Relaxed structures from a DFT study of a Si dangling bond (backed by two Si and one O) near the interface of HfO2/SiO2 on Si(001) (model 2)

They can include metastable forms and reference structures, such as a clean host or a free molecule. Learned potentials proposed many of the starting structures, and made any amorphous part.

A periodic cell (H3Hf33O130Si122, charge -1), relaxed in r2SCAN:
288
Lattice="10.8885 0 0 0 10.8885 0 -0.2638 -0.329 39.0348" pbc="T T T"
O 7.944 7.976 0.194
O 2.739 8.074 0.203
O 2.643 2.573 0.353
Si 3.933 9.286 0.388
Si 7.34 1.63 0.637
Si 1.667 6.918 0.572
Si 9.009 9.169 0.558
Si 8.961 3.437 0.729
Si 6.798 6.907 0.701
Si 1.592 1.383 0.762
Si 3.729 3.705 0.793
Si 10.781 8.026 1.723
Si 5.446 2.515 1.853
Si 8.007 5.246 1.906
Si 10.768 2.517 1.952
Si 5.274 8.112 1.999
Si 2.742 10.643 1.964
Si 8.072 10.755 2.036
Si 2.615 5.326 2.053
Si 9.459 6.638 3.185
Si 1.236 9.358 3.229
Si 4.062 1.176 3.28
Si 1.203 3.943 3.322
Si 6.683 3.912 3.315
Si 9.504 1.143 3.381
Si 4.039 6.651 3.365
Si 6.665 9.408 3.361
Si 2.659 2.568 4.607
Si 2.599 8.006 4.63
Si 8.101 8.006 4.601
Si 8.085 2.548 4.652
Si 5.346 5.252 4.707
Si 10.758 5.312 4.663
Si 5.34 10.749 4.735
Si 10.836 10.664 4.702
Si 1.316 1.189 5.994
Si 9.421 3.925 6.024
Si 6.739 6.641 5.995
Si 1.264 6.65 6.016
Si 9.437 9.335 6.04
Si 3.953 9.357 6.027
Si 6.728 1.213 6.05
Si 3.978 3.907 6.051
Si 10.822 2.55 7.346
Si 5.37 2.566 7.408
Si 2.618 5.291 7.387
Si 8.07 5.287 7.386
Si 5.347 7.988 7.356
Si 10.804 7.987 7.399
Si 2.629 10.726 7.402
Si 8.074 10.718 7.39
Si 4.011 1.187 8.741
Si 9.452 1.203 8.727
Si 1.267 3.916 8.736
Si 6.706 9.34 8.731
Si 6.724 3.942 8.774
Si 3.988 6.647 8.757
Si 9.436 6.63 8.75
Si 1.264 9.358 8.763
Si 2.657 2.565 10.074
Si 8.132 2.592 10.112
Si 5.348 5.294 10.131
Si 10.778 5.259 10.103
Si 2.636 8.015 10.141
Si 8.072 7.987 10.104
Si 5.356 10.701 10.089
Si 10.755 10.696 10.101
Si 1.262 1.191 11.366
Si 6.758 1.178 11.384
Si 4.009 3.903 11.478
Si 1.226 6.627 11.453
Si 6.728 6.645 11.496
Si 9.395 9.341 11.505
Si 4.015 9.381 11.509
Si 9.468 3.947 11.557
Si 0.016 2.526 12.81
Si 5.438 2.501 12.761
Si 2.599 5.277 12.788
Si 8.032 10.747 12.838
Si 2.583 10.779 12.768
Si 8.046 5.299 12.928
Si 10.738 7.949 12.861
Si 5.419 8.042 12.871
Si 9.488 1.188 14.12
Si 3.965 1.26 14.101
Si 4.002 6.632 14.097
Si 1.255 9.365 14.103
Si 6.72 3.818 14.244
Si 1.364 3.862 14.237
Si 6.662 9.491 14.327
Si 9.342 6.697 14.367
Si 4.953 4.904 15.327
Si 3.382 3.126 15.435
Si 10.533 4.936 15.393
Si 2.808 8.176 15.371
Si 10.645 10.544 15.447
Si 8.371 2.664 15.543
Si 4.872 10.55 15.552
Si 8.276 8.472 15.703
O 9.419 3.861 15.923
O 3.867 9.303 15.924
O 9.523 9.482 16.041
H 0.407 0.293 16.627
H 5.253 5.249 16.748
O 0.426 5.345 16.749
O 2.096 7.465 16.657
O 5.049 0.404 17.012
O 8.043 1.897 16.954
O 3.785 2.72 17.014
O 7.557 8.327 17.197
Si 1.185 6.486 17.537
Si 4.642 1.693 17.921
O 0.027 7.381 18.225
Si 7.6 1.467 18.45
O 7.561 10.718 18.531
O 6.077 2.075 18.622
O 2.123 5.649 18.572
Si 7.577 9.105 18.624
O 3.888 7.456 19.121
O 3.587 1.502 19.174
O 8.895 8.619 19.447
O 4.183 9.979 19.449
O 6.336 8.53 19.536
O 8.641 2.04 19.566
Si 10.348 7.916 19.623
Si 3.065 6.205 19.742
Si 4.766 8.555 19.918
Si 3.638 0.348 20.271
O 4.169 5.181 20.29
O 0.575 8.793 20.332
O 10.468 3.816 20.598
O 9.967 6.606 20.576
Si 9.644 2.408 20.821
O 6.779 5.809 20.798
O 2.226 -0.105 20.983
O 10.727 1.16 21.011
O 2.019 6.589 20.954
Si 5.413 5.128 21.321
O 4.575 0.71 21.525
O 4.272 8.383 21.475
O 5.566 3.578 21.709
Hf 8.264 6.726 21.711
O 6.985 10.487 21.736
Hf 0.25 5.263 21.843
Hf 1.951 8.533 21.763
Si 1.01 0.564 21.946
O 8.78 2.46 22.205
O 9.123 8.658 22.247
Si 5.701 0.243 22.542
O 6.84 7.983 22.673
Si 7.726 9.384 22.681
O 0.671 10.043 22.727
O 9.197 5.467 22.83
O 5.082 5.779 22.831
O 1.654 1.615 22.945
O 0.572 7.387 23.011
O 0.002 3.748 23.099
O 2.05 5.048 23.157
O 6.104 1.513 23.48
Hf 5.41 3.533 23.648
O 2.928 8.225 23.57
Hf 4.931 7.736 23.651
O 5.412 10.011 23.715
Hf 9.123 3.346 23.944
Hf 10.367 8.894 24.075
O 8.178 10.1 24.062
Hf 1.631 3.22 24.151
O 3.687 2.79 24.332
O 7.207 4.006 24.294
Hf 1.961 6.588 24.502
O 8.951 7.757 25.021
Hf 6.706 0.381 25.243
O -0.114 2.432 25.233
O 3.826 6.55 25.197
O 8.278 1.873 25.287
O 6.156 7.515 25.316
O 0.654 5.247 25.378
O 0.096 10.283 25.452
O 0.661 7.854 25.655
O 5.219 4.346 25.882
O 9.106 4.5 25.939
O 5.842 1.933 26.163
O 2.064 3.365 26.168
Hf 9.973 6.359 26.152
Hf 9.818 0.85 26.307
Hf 3.919 2.681 26.447
Hf 7.18 3.595 26.413
Hf 7.479 8.553 26.511
O 5.731 10.018 26.464
O 8.229 10.478 26.553
Hf 5.169 6.262 26.774
Hf 0.239 3.725 27.05
O 3.31 0.885 27.201
Hf 1.233 9.47 27.191
O 3.104 8.722 27.3
O 6.858 5.232 27.54
O 8.949 7.541 27.522
O 9.734 2.347 27.7
O 0.057 0.069 27.91
O -0.149 5.571 27.892
O 6.226 7.755 27.89
O 3.816 6.104 28.245
Hf 4.522 10.065 28.16
O 7.248 2.79 28.313
O 3.858 3.376 28.351
O 1.122 2.699 28.539
O 0.751 8.07 28.52
O 6.461 10.064 29.113
Hf 2.831 1.713 29.169
O 2.362 10.237 29.188
Hf 9.922 7.134 29.328
Hf 2.726 7.607 29.252
O 4.645 0.83 29.378
Hf 10.482 1.383 29.469
Hf 7.17 4.483 29.538
O 8.609 0.718 29.616
Hf 6.617 1.259 29.572
O 4.413 8.565 29.683
O 8.879 5.439 29.756
Hf 4.103 4.653 30.017
O 5.899 5.98 30.001
Hf 6.362 8.074 29.958
O 8.505 8.374 30.125
O 5.672 3.155 30.272
O 1.425 1.237 30.535
O 2.687 5.95 30.506
O 2.907 3.159 30.836
O 10.488 10.419 30.795
O -0.161 6.448 31.022
O 10.461 2.838 31.062
O 1.865 8.208 31.055
Hf 1.62 10.178 31.202
Hf 8.509 10.29 31.256
O 7.852 3.802 31.379
O 7.043 1.095 31.506
Hf 9.7 4.719 31.587
O 6.742 9.225 31.688
O 3.378 10.411 32.046
Hf 1.361 2.699 32.051
O 4.934 4.688 32.144
Hf 6.161 2.847 32.337
Hf 1.563 6.526 32.258
O 0.814 4.581 32.48
O 5.446 7.375 32.523
O 1.11 0.7 32.926
O 4.75 1.568 32.922
Si 4.773 5.987 33.135
Si 6.186 8.709 33.133
O 8.852 10.333 33.219
Si 4.191 0.113 33.303
O 9.007 5.394 33.283
O 3.216 6.276 33.333
O 0.597 7.616 33.584
O 5.256 9.86 33.773
O 7.416 8.411 34.148
O 6.6 3.341 34.178
Si 1.656 0.903 34.444
O 1.579 2.604 34.371
O 5.644 5.775 34.463
O 3.146 0.333 34.558
Si 8.553 9.529 34.601
Si 9.254 5.155 34.855
O 10.197 3.82 34.985
Si 0.059 7.654 35.097
Si 6.414 4.557 35.21
O 9.927 8.911 35.212
Si 0.805 3.57 35.531
O 10.053 6.373 35.512
O 0.749 0.39 35.655
O 1.637 4.909 35.737
O 7.891 4.998 35.694
O 7.894 10.388 35.815
O 1.355 7.545 36.093
O 5.486 4.259 36.486
Si 1.945 6.167 36.752
O 0.733 2.662 36.859
O 3.562 6.166 36.911
Si 0.224 1.124 37.023
O 9.511 1.078 37.076
Si 8.336 -0.024 37.303
Si 4.688 5.176 37.559
O 7.114 0.69 38.107
O 1.145 5.866 38.138
O 8.975 9.637 38.166
O 0.835 0.451 38.339
H 9.07 3.491 38.374
O 3.921 4.091 38.45
O 5.772 6.028 38.39

A periodic cell (H3Hf33O130Si122, charge -1), relaxed in r2SCAN:
288
Lattice="10.8885 0 0 0 10.8885 0 -0.2638 -0.329 39.0348" pbc="T T T"
O 2.747 8.047 0.133
O 7.989 7.998 0.125
O 2.656 2.63 0.267
Si 7.351 1.633 0.647
Si 1.64 6.876 0.562
Si 6.889 6.891 0.63
Si 9.041 9.189 0.551
Si 1.559 1.506 0.715
Si 8.963 3.442 0.74
Si 3.748 3.726 0.8
Si 3.472 8.843 1.392
Si 10.797 8.038 1.723
Si 5.457 2.52 1.852
Si 8.021 5.249 1.901
Si 10.762 2.553 1.968
Si 2.601 10.824 2.049
Si 8.093 10.762 2.034
Si 2.626 5.332 2.062
Si 5.446 7.978 2.094
Si 9.462 6.655 3.191
Si 4.082 1.22 3.322
Si 6.684 3.918 3.322
Si 1.214 3.956 3.345
Si 1.226 9.362 3.255
Si 9.506 1.157 3.398
Si 4.043 6.633 3.402
Si 6.711 9.436 3.405
Si 2.651 2.576 4.641
Si 8.088 2.562 4.643
Si 2.613 8.032 4.614
Si 8.109 8 4.632
Si 5.352 5.212 4.74
Si 10.764 5.33 4.677
Si 10.792 10.676 4.738
Si 5.335 10.747 4.759
Si 1.301 1.188 6.013
Si 9.421 3.931 6.027
Si 6.735 6.631 6.01
Si 1.279 6.673 6.022
Si 3.947 9.356 6.05
Si 6.735 1.227 6.053
Si 3.974 3.894 6.088
Si 9.421 9.337 6.077
Si 5.367 2.56 7.426
Si 10.816 2.554 7.352
Si 2.612 5.295 7.395
Si 8.069 5.286 7.393
Si 5.347 7.985 7.363
Si 10.804 7.989 7.409
Si 2.623 10.73 7.41
Si 8.062 10.721 7.406
Si 9.445 1.208 8.734
Si 1.261 3.919 8.741
Si 6.697 9.341 8.741
Si 4.005 1.185 8.752
Si 6.722 3.943 8.784
Si 3.983 6.65 8.762
Si 9.432 6.633 8.755
Si 1.261 9.361 8.769
Si 2.65 2.568 10.078
Si 8.127 2.593 10.121
Si 5.343 5.295 10.135
Si 10.774 5.263 10.109
Si 2.632 8.018 10.144
Si 8.068 7.989 10.107
Si 5.343 10.695 10.098
Si 10.749 10.698 10.105
Si 1.258 1.192 11.37
Si 6.75 1.177 11.388
Si 4.002 3.904 11.482
Si 1.221 6.631 11.459
Si 6.722 6.648 11.499
Si 9.39 9.342 11.509
Si 4.006 9.38 11.521
Si 9.464 3.949 11.561
Si 0.011 2.527 12.813
Si 5.43 2.502 12.763
Si 2.593 5.279 12.793
Si 8.026 10.747 12.84
Si 2.575 10.779 12.776
Si 8.039 5.301 12.93
Si 5.413 8.042 12.877
Si 10.733 7.951 12.866
Si 9.482 1.188 14.121
Si 3.957 1.262 14.104
Si 3.997 6.633 14.1
Si 1.248 9.367 14.11
Si 6.713 3.819 14.244
Si 1.358 3.863 14.239
Si 6.656 9.492 14.33
Si 9.335 6.698 14.369
Si 4.947 4.905 15.329
Si 3.375 3.13 15.435
Si 10.524 4.935 15.393
Si 2.804 8.178 15.371
Si 8.364 2.665 15.541
Si 10.637 10.546 15.452
Si 4.865 10.55 15.553
Si 8.271 8.473 15.702
O 9.412 3.86 15.927
O 3.862 9.304 15.934
O 9.516 9.483 16.049
H 0.398 0.296 16.632
H 5.249 5.253 16.749
O 2.094 7.463 16.658
O 0.417 5.344 16.75
O 5.046 0.405 17.013
O 8.035 1.896 16.952
O 3.781 2.723 17.014
O 7.552 8.325 17.198
Si 1.178 6.487 17.532
Si 4.637 1.695 17.918
O 0.021 7.387 18.218
Si 7.593 1.468 18.448
O 7.559 10.718 18.534
O 6.071 2.075 18.625
O 2.111 5.651 18.574
Si 7.571 9.105 18.622
O 3.882 7.456 19.12
O 3.581 1.504 19.172
O 4.175 9.979 19.448
O 6.329 8.533 19.535
O 8.884 8.612 19.453
O 8.635 2.043 19.563
Si 10.344 7.919 19.616
Si 3.057 6.205 19.739
Si 4.759 8.556 19.914
Si 3.632 0.351 20.267
O 4.16 5.18 20.286
O 0.568 8.797 20.328
O 10.466 3.815 20.595
O 9.969 6.607 20.569
Si 9.639 2.408 20.814
O 6.772 5.815 20.787
O 2.221 -0.104 20.981
O 10.722 1.16 21.004
O 2.015 6.592 20.953
Si 5.409 5.13 21.311
O 4.569 0.714 21.522
O 4.267 8.384 21.473
O 5.567 3.58 21.7
Hf 8.259 6.734 21.693
O 6.982 10.494 21.734
Hf 0.244 5.267 21.834
Hf 1.947 8.536 21.756
Si 1.004 0.566 21.94
O 8.778 2.46 22.201
O 9.118 8.664 22.245
Si 5.696 0.249 22.537
O 6.834 7.986 22.663
Si 7.718 9.386 22.678
O 0.666 10.046 22.724
O 9.186 5.472 22.815
O 5.078 5.779 22.824
O 1.645 1.62 22.938
O 0.567 7.39 23.007
O -0.005 3.76 23.098
O 2.046 5.051 23.152
O 6.097 1.518 23.477
Hf 5.404 3.542 23.638
Hf 4.925 7.74 23.641
O 2.922 8.229 23.565
O 5.405 10.015 23.709
Hf 9.116 3.351 23.936
Hf 1.625 3.224 24.143
Hf 10.363 8.896 24.067
O 8.166 10.098 24.064
O 3.683 2.796 24.325
O 7.2 4.011 24.29
Hf 1.956 6.591 24.495
O 8.946 7.758 25.015
Hf 6.698 0.386 25.237
O -0.12 2.435 25.227
O 3.821 6.552 25.189
O 8.271 1.878 25.281
O 6.151 7.518 25.306
O 0.65 5.252 25.376
O 0.089 10.287 25.445
O 0.656 7.858 25.65
O 5.214 4.35 25.876
O 9.101 4.504 25.933
Hf 9.969 6.363 26.146
O 5.838 1.936 26.165
O 2.058 3.366 26.161
Hf 9.811 0.854 26.299
Hf 3.915 2.687 26.437
Hf 7.175 3.599 26.407
Hf 7.477 8.558 26.497
O 5.724 10.02 26.457
O 8.223 10.484 26.55
Hf 5.166 6.268 26.764
Hf 0.233 3.73 27.041
O 3.304 0.89 27.193
Hf 1.226 9.474 27.18
O 3.098 8.727 27.292
O 6.854 5.236 27.534
O 8.945 7.548 27.515
O 9.728 2.35 27.693
O 0.051 0.072 27.903
O -0.155 5.576 27.887
O 6.226 7.76 27.879
O 3.812 6.11 28.237
Hf 4.516 10.072 28.15
O 7.247 2.796 28.309
O 3.852 3.383 28.342
O 1.116 2.705 28.532
O 0.747 8.076 28.512
O 6.456 10.071 29.104
Hf 2.826 1.719 29.157
Hf 2.723 7.614 29.242
O 2.358 10.242 29.181
Hf 9.918 7.142 29.319
O 4.639 0.837 29.37
Hf 10.476 1.388 29.46
Hf 7.165 4.49 29.531
O 8.604 0.722 29.613
Hf 6.612 1.264 29.563
O 4.409 8.571 29.673
O 8.873 5.447 29.75
Hf 6.361 8.082 29.944
Hf 4.099 4.66 30.005
O 5.894 5.988 29.994
O 8.502 8.384 30.117
O 5.667 3.163 30.264
O 1.42 1.243 30.524
O 2.683 5.957 30.498
O 2.902 3.166 30.825
O 10.483 10.423 30.793
O -0.164 6.456 31.012
O 1.862 8.214 31.046
O 10.455 2.846 31.051
Hf 1.616 10.183 31.19
Hf 8.505 10.296 31.251
O 7.847 3.809 31.373
O 7.034 1.101 31.499
Hf 9.694 4.729 31.576
O 6.738 9.228 31.681
Hf 1.355 2.707 32.036
O 3.374 10.417 32.039
O 4.929 4.694 32.136
Hf 1.559 6.533 32.247
Hf 6.155 2.854 32.327
O 0.808 4.588 32.469
O 5.436 7.383 32.522
O 1.105 0.707 32.914
O 4.742 1.576 32.919
Si 4.765 5.992 33.128
Si 6.18 8.714 33.126
O 8.841 10.342 33.218
Si 4.186 0.119 33.294
O 8.996 5.421 33.266
O 3.208 6.279 33.328
O 0.596 7.628 33.575
O 5.252 9.868 33.767
O 7.408 8.416 34.144
O 6.598 3.343 34.17
Si 1.651 0.912 34.43
O 1.578 2.614 34.352
O 5.636 5.777 34.457
O 3.139 0.338 34.552
Si 8.545 9.534 34.598
Si 9.248 5.172 34.834
O 10.194 3.836 34.947
Si 0.057 7.663 35.087
Si 6.413 4.56 35.198
O 9.924 8.919 35.205
Si 0.799 3.588 35.498
O 10.051 6.382 35.501
O 0.742 0.408 35.644
O 1.639 4.923 35.705
O 7.889 5.008 35.679
O 7.885 10.379 35.823
O 1.353 7.554 36.085
O 5.491 4.265 36.481
Si 1.946 6.171 36.729
O 0.715 2.691 36.831
O 3.564 6.171 36.892
O 9.491 1.108 37.042
Si 0.202 1.155 36.997
Si 8.337 -0.01 37.301
Si 4.708 5.205 37.544
O 7.107 0.683 38.113
O 1.143 5.855 38.112
O 9.016 9.677 38.17
O 0.816 0.502 38.324
O 5.803 6.09 38.332
H 9.096 3.506 38.394
O 3.977 4.152 38.492

A periodic cell (H3Hf33O130Si122, net moment 1 μB), relaxed in r2SCAN:
288
Lattice="10.8885 0 0 0 10.8885 0 -0.2638 -0.329 39.0348" pbc="T T T"
O 7.949 7.986 0.183
O 2.654 2.581 0.336
O 2.742 8.072 0.269
Si 9.015 9.18 0.545
Si 7.343 1.63 0.625
Si 1.643 6.892 0.584
Si 1.561 1.431 0.724
Si 8.962 3.441 0.709
Si 6.836 6.881 0.664
Si 3.736 3.715 0.784
Si 3.843 9.198 0.758
Si 10.768 8.025 1.722
Si 5.453 2.526 1.841
Si 10.759 2.536 1.949
Si 8.018 5.239 1.899
Si 2.655 10.739 2.035
Si 8.083 10.762 2.029
Si 2.609 5.312 2.058
Si 5.37 8.029 2.076
Si 9.453 6.641 3.19
Si 4.084 1.211 3.303
Si 1.195 3.944 3.334
Si 6.683 3.919 3.313
Si 1.204 9.34 3.254
Si 9.507 1.151 3.38
Si 4.012 6.628 3.394
Si 6.692 9.44 3.391
Si 2.651 2.577 4.627
Si 8.104 8.005 4.62
Si 8.086 2.556 4.653
Si 5.354 5.249 4.722
Si 10.752 5.317 4.672
Si 2.595 8.013 4.651
Si 10.827 10.678 4.72
Si 5.338 10.758 4.755
Si 1.314 1.194 6.012
Si 9.416 3.93 6.032
Si 6.736 6.646 6.011
Si 1.256 6.652 6.027
Si 3.951 9.365 6.044
Si 6.731 1.226 6.059
Si 3.975 3.913 6.065
Si 9.435 9.34 6.054
Si 5.369 2.574 7.419
Si 10.816 2.558 7.356
Si 2.614 5.298 7.398
Si 8.068 5.291 7.397
Si 5.344 7.993 7.369
Si 10.8 7.992 7.412
Si 2.625 10.732 7.417
Si 8.072 10.726 7.4
Si 9.448 1.211 8.737
Si 1.262 3.923 8.745
Si 6.703 9.347 8.741
Si 4.008 1.196 8.751
Si 6.721 3.95 8.786
Si 9.431 6.636 8.761
Si 3.983 6.653 8.768
Si 1.259 9.364 8.775
Si 2.653 2.573 10.082
Si 8.129 2.599 10.122
Si 5.345 5.301 10.141
Si 10.774 5.266 10.112
Si 8.068 7.994 10.114
Si 5.354 10.709 10.096
Si 10.75 10.702 10.11
Si 2.631 8.021 10.15
Si 1.258 1.198 11.371
Si 6.754 1.185 11.393
Si 4.004 3.911 11.486
Si 1.221 6.635 11.462
Si 6.722 6.653 11.506
Si 9.39 9.348 11.514
Si 4.012 9.388 11.514
Si 9.464 3.954 11.565
Si 2.579 -0.101 12.771
Si 0.012 2.533 12.815
Si 5.433 2.51 12.767
Si 2.594 5.285 12.795
Si 8.028 10.755 12.845
Si 8.041 5.307 12.935
Si 10.733 7.957 12.869
Si 5.413 8.05 12.88
Si 9.484 1.197 14.124
Si 3.96 1.268 14.104
Si 3.995 6.639 14.104
Si 1.253 9.375 14.105
Si 6.715 3.826 14.249
Si 1.36 3.866 14.24
Si 6.658 9.499 14.333
Si 9.337 6.705 14.373
Si 4.948 4.912 15.332
Si 3.378 3.133 15.442
Si 10.529 4.942 15.396
Si 2.799 8.183 15.379
Si 10.644 10.555 15.451
Si 8.365 2.671 15.551
Si 4.867 10.558 15.558
Si 8.273 8.48 15.71
O 9.412 3.87 15.919
O 3.864 9.309 15.919
O 9.523 9.488 16.032
H 0.407 0.305 16.628
O 0.437 5.345 16.739
H 5.251 5.262 16.75
O 2.079 7.478 16.656
O 5.042 0.416 17.008
O 8.036 1.899 16.95
O 3.782 2.728 17.012
O 7.553 8.334 17.194
Si 1.179 6.49 17.543
Si 4.636 1.701 17.928
O 0.009 7.37 18.223
Si 7.594 1.471 18.454
O 7.551 10.722 18.522
O 6.073 2.084 18.619
O 2.126 5.654 18.565
Si 7.571 9.11 18.627
O 3.877 7.468 19.113
O 3.579 1.509 19.172
O 8.893 8.628 19.439
O 4.185 9.99 19.441
O 6.328 8.532 19.528
O 8.639 2.044 19.559
Si 10.339 7.915 19.624
Si 3.064 6.211 19.74
Si 4.757 8.563 19.913
Si 3.631 0.353 20.271
O 4.175 5.19 20.276
O 0.574 8.791 20.32
O 10.461 3.822 20.588
O 9.956 6.609 20.579
Si 9.641 2.414 20.819
O 6.783 5.811 20.795
O 2.016 6.588 20.948
O 2.219 -0.105 20.974
O 10.723 1.166 21.007
Si 5.414 5.132 21.314
O 4.567 0.717 21.523
O 4.262 8.39 21.468
O 5.563 3.581 21.7
Hf 8.26 6.722 21.724
O 6.977 10.49 21.729
Hf 0.248 5.262 21.842
Hf 1.946 8.534 21.759
Si 1.005 0.566 21.941
O 8.771 2.466 22.197
O 9.115 8.661 22.24
Si 5.694 0.247 22.538
O 6.832 7.985 22.667
Si 7.717 9.386 22.675
O 0.664 10.042 22.717
O 9.2 5.462 22.839
O 5.079 5.783 22.823
O 1.655 1.609 22.941
O 0.567 7.388 23.004
O 0.002 3.737 23.084
O 2.044 5.048 23.151
O 6.1 1.516 23.476
Hf 5.408 3.536 23.639
Hf 4.925 7.739 23.646
O 2.921 8.225 23.564
O 5.405 10.013 23.709
Hf 9.121 3.349 23.937
Hf 1.629 3.218 24.142
Hf 10.362 8.896 24.066
O 8.169 10.099 24.058
O 3.686 2.793 24.325
O 7.202 4.008 24.29
Hf 1.955 6.588 24.497
O 8.944 7.755 25.01
Hf 6.701 0.385 25.237
O -0.118 2.433 25.226
O 3.819 6.55 25.192
O 8.273 1.875 25.28
O 6.15 7.514 25.307
O 0.645 5.247 25.369
O 0.091 10.283 25.442
O 0.654 7.854 25.649
O 5.215 4.348 25.876
O 9.1 4.498 25.936
Hf 9.965 6.358 26.142
O 5.839 1.935 26.164
O 2.06 3.368 26.161
Hf 9.813 0.851 26.297
Hf 3.917 2.689 26.436
Hf 7.176 3.596 26.408
Hf 7.479 8.555 26.494
O 5.727 10.019 26.457
O 8.226 10.48 26.547
Hf 5.164 6.265 26.765
Hf 0.233 3.727 27.039
O 3.309 0.893 27.2
Hf 1.224 9.465 27.178
O 3.099 8.728 27.292
O 6.851 5.232 27.539
O 8.945 7.544 27.513
O 9.728 2.345 27.693
O 0.052 0.067 27.902
O -0.155 5.574 27.884
O 6.227 7.758 27.875
Hf 4.516 10.073 28.148
O 3.814 6.113 28.245
O 7.246 2.793 28.313
O 3.855 3.386 28.343
O 1.116 2.703 28.53
O 0.749 8.068 28.515
O 6.461 10.072 29.104
Hf 2.83 1.726 29.157
Hf 2.726 7.619 29.248
O 2.356 10.226 29.186
Hf 9.922 7.131 29.314
O 4.637 0.832 29.379
Hf 10.479 1.386 29.455
Hf 7.165 4.487 29.532
O 8.604 0.724 29.62
Hf 6.609 1.263 29.567
O 4.415 8.574 29.674
O 8.876 5.437 29.752
Hf 6.366 8.081 29.931
Hf 4.102 4.667 30.006
O 5.898 5.99 30.001
O 8.509 8.383 30.111
O 5.664 3.164 30.27
O 1.424 1.243 30.522
O 2.688 5.961 30.509
O 2.9 3.173 30.825
O 10.485 10.421 30.795
O 10.46 2.849 31.047
O -0.168 6.449 31.018
O 1.859 8.211 31.055
Hf 1.619 10.181 31.183
Hf 8.507 10.285 31.238
O 7.844 3.809 31.382
O 7.024 1.097 31.504
Hf 9.692 4.721 31.58
O 6.742 9.208 31.684
Hf 1.358 2.707 32.031
O 3.37 10.413 32.048
O 4.927 4.696 32.147
Hf 1.556 6.526 32.246
Hf 6.152 2.851 32.327
O 0.803 4.582 32.485
O 5.409 7.385 32.553
O 1.105 0.715 32.916
O 4.727 1.586 32.926
Si 4.75 5.986 33.143
Si 6.172 8.713 33.129
O 8.847 10.331 33.212
Si 4.184 0.123 33.297
O 9.003 5.399 33.286
O 3.19 6.257 33.354
O 0.586 7.617 33.582
O 5.261 9.882 33.77
O 6.599 3.335 34.179
O 7.399 8.414 34.153
Si 1.652 0.908 34.428
O 1.579 2.608 34.378
O 5.62 5.769 34.477
O 3.138 0.331 34.562
Si 8.543 9.526 34.584
Si 9.247 5.16 34.852
O 10.189 3.822 34.997
Si 0.045 7.655 35.087
Si 6.412 4.554 35.199
O 9.91 8.908 35.219
Si 0.8 3.57 35.521
O 10.054 6.37 35.523
O 0.736 0.395 35.642
O 1.638 4.905 35.747
O 7.883 5.005 35.697
O 7.89 10.391 35.81
O 1.344 7.556 36.094
O 5.493 4.259 36.495
Si 1.939 6.176 36.729
O 0.728 2.669 36.861
O 3.556 6.189 36.915
Si 0.216 1.132 36.999
O 9.504 1.091 37.089
Si 8.335 -0.021 37.285
Si 4.686 5.189 37.536
O 7.105 0.676 38.106
O 1.157 5.892 38.139
O 8.981 9.648 38.164
O 0.836 0.456 38.322
H 9.076 3.504 38.36
O 5.759 6.061 38.377
O 3.924 4.124 38.459
